Relaxed point defects in MgAl2SiN4 (Pmn21)

Each is one defect in a periodic cell, named by the atoms that it adds and removes. Nearby atoms may have rearranged, and its site needn't be the most stable one. Unless it was free, the lattice is the bulk crystal's, which may come from another functional.

Al in place of one Si atom (Al41Mg20N80Si19, charge -1), relaxed in r2SCAN:
160
Lattice="-12.6498 0 0 -6.3249 -5.3306 9.9648 -6.3249 10.6613 4.9824" pbc="T T T"
N -14.416 1.775 1.893
N -10.884 1.775 1.893
N -8.082 1.779 1.886
N -4.568 1.779 1.886
N -9.486 -0.764 2.078
N -3.164 -0.764 2.078
Mg -12.65 0.872 2.434
Mg -6.325 0.86 2.445
Si -9.487 0.953 2.51
Si -3.163 0.953 2.51
Al -14.225 3.56 2.504
Al -11.073 3.56 2.505
Al -7.917 3.557 2.492
Al -4.732 3.558 2.493
N -15.816 1.079 4.257
N -9.483 1.079 4.257
N -15.813 6.414 4.258
N -9.487 6.415 4.257
N -14.053 -1.78 4.376
N -11.247 -1.78 4.377
N -7.725 -1.783 4.375
N -4.924 -1.783 4.375
N -14.063 3.541 4.403
N -11.236 3.541 4.403
N -7.726 3.546 4.378
N -4.923 3.546 4.378
N -17.574 8.873 4.378
N -14.05 8.875 4.376
N -11.249 8.875 4.376
N -7.726 8.873 4.377
N -12.65 0.759 4.567
N -6.325 0.758 4.565
N -12.65 6.09 4.575
N -6.325 6.086 4.567
Mg -15.816 -0.861 4.936
Mg -9.484 -0.862 4.935
Mg -15.813 4.467 4.933
Mg -9.486 4.467 4.933
Mg -15.812 9.786 4.938
Mg -9.488 9.787 4.938
Si -12.65 -0.951 4.998
Si -6.325 -0.954 5.008
Al -14.226 1.769 4.99
Al -11.073 1.769 4.99
Al -7.896 1.769 4.989
Al -4.753 1.77 4.989
Si -12.65 4.372 4.997
Si -6.325 4.373 5
Al -17.403 7.099 4.983
Al -14.219 7.098 4.981
Al -11.081 7.098 4.981
Al -7.896 7.099 4.982
Si -12.65 9.706 4.998
Si -6.325 9.709 4.999
N -12.65 -1.086 6.744
N -6.325 -1.088 6.748
N -12.65 4.25 6.75
N -6.325 4.251 6.746
N -18.975 9.576 6.746
N -12.65 9.578 6.744
N -8.092 -3.562 6.854
N -4.559 -3.562 6.855
N -14.412 -3.548 6.87
N -10.888 -3.548 6.87
N -17.212 1.79 6.867
N -14.405 1.782 6.874
N -10.895 1.782 6.874
N -8.088 1.79 6.867
N -17.217 7.114 6.867
N -14.411 7.116 6.866
N -10.889 7.116 6.867
N -8.083 7.114 6.866
N -15.806 -0.75 7.041
N -9.494 -0.751 7.041
N -15.812 4.577 7.056
N -9.488 4.577 7.056
Mg -12.65 0.858 7.43
Mg -18.975 6.193 7.431
Mg -12.65 6.192 7.417
Al -17.375 -1.783 7.49
Al -14.246 -1.768 7.476
Al -11.054 -1.768 7.476
Al -7.925 -1.784 7.49
Mg -6.325 0.862 7.457
Si -15.813 0.955 7.491
Si -9.488 0.955 7.491
Al -17.384 3.563 7.481
Al -14.24 3.56 7.471
Al -11.06 3.56 7.471
Al -7.916 3.563 7.48
Si -15.813 6.287 7.488
Si -9.487 6.287 7.488
Al -17.386 8.891 7.476
Al -14.238 8.89 7.476
Al -11.062 8.89 7.477
Al -7.913 8.891 7.476
N -15.798 -4.284 9.236
N -9.502 -4.283 9.236
N -15.814 1.093 9.236
N -9.486 1.093 9.236
N -15.812 6.421 9.232
N -9.488 6.421 9.232
N -17.488 -1.833 9.33
N -7.811 -1.834 9.33
N -14.053 -1.784 9.359
N -11.247 -1.784 9.359
N -20.388 3.586 9.361
N -17.563 3.586 9.361
N -14.052 3.551 9.359
N -11.248 3.55 9.359
N -12.65 -4.574 9.55
N -18.975 0.877 9.531
N -12.65 6.091 9.539
N -6.325 -4.58 9.555
N -12.65 0.755 9.553
N -18.975 6.107 9.551
Mg -15.825 -0.863 9.921
Mg -9.475 -0.863 9.921
Mg -15.807 4.479 9.918
Mg -9.494 4.479 9.918
Al -17.387 -3.555 9.962
Al -14.228 -3.563 9.964
Al -11.073 -3.563 9.965
Al -7.914 -3.555 9.962
Si -12.65 -0.96 9.98
Al -18.974 -0.943 9.979
Al -20.534 1.795 9.961
Al -17.416 1.795 9.961
Al -14.225 1.771 9.964
Al -11.075 1.771 9.964
Si -18.975 4.394 9.981
Si -12.65 4.381 9.978
Al -20.55 7.108 9.969
Al -17.4 7.108 9.969
Al -14.221 7.103 9.964
Al -11.078 7.104 9.965
N -12.649 -1.087 11.728
N -18.975 4.254 11.729
N -12.65 4.254 11.725
N -18.974 -1.08 11.834
N -20.745 1.791 11.854
N -17.205 1.791 11.854
N -14.404 1.783 11.85
N -10.896 1.782 11.851
N -22.141 4.563 12.035
N -15.81 4.563 12.035
N -15.806 -0.758 12.052
N -9.493 -0.758 12.052
Mg -18.975 0.854 12.391
Mg -12.65 0.856 12.407
Mg -18.975 6.197 12.411
Mg -12.65 6.205 12.421
Si -22.139 0.954 12.472
Si -15.811 0.954 12.472
Al -20.566 3.558 12.455
Al -17.385 3.558 12.455
Al -14.238 3.558 12.457
Al -11.063 3.557 12.458
Si -22.138 6.274 12.474
Si -15.813 6.274 12.474
